Relaxed crystal structures

BN (F-43m), relaxed in r2SCANh:
{"group": "F-43m", "cell": {"a": 3.602}, "sites": [["B", "4a", 0, 0, 0], ["N", "4c", 0.25, 0.25, 0.25]]}

WN2 (P-6m2), relaxed in r2SCAN:
{"group": "P-6m2", "cell": {"a": 2.91, "c": 3.893}, "sites": [["W", "1a", 0, 0, 0], ["N", "2h", "1/3", "2/3", 0.3181]]}

Be3N2 (P63/mmc), relaxed in r2SCAN:
{"group": "P6_3/mmc", "cell": {"a": 2.836, "c": 9.727}, "sites": [["Be", "2b", 0, 0, 0.25], ["Be", "4f", "1/3", "2/3", 0.0782], ["N", "2a", 0, 0, 0], ["N", "2c", "1/3", "2/3", 0.25]]}

AlN (Fm-3m), relaxed in r2SCAN:
{"group": "Fm-3m", "cell": {"a": 4.038}, "sites": [["Al", "4a", 0, 0, 0], ["N", "4b", 0.5, 0.5, 0.5]]}

MgHfN2 (I41/amd), relaxed in r2SCAN:
{"group": "I4_1/amd", "origin": 1, "cell": {"a": 4.418, "c": 9.143}, "sites": [["Mg", "4a", 0, 0, 0], ["Hf", "4b", 0, 0, 0.5], ["N", "8e", 0, 0, 0.2603]]}

BN (R3m), relaxed in r2SCAN:
{"group": "R3m", "cell": {"a": 2.501, "c": 10.298}, "sites": [["B", "3a", 0, 0, 0], ["N", "3a", 0, 0, 0.3332]]}
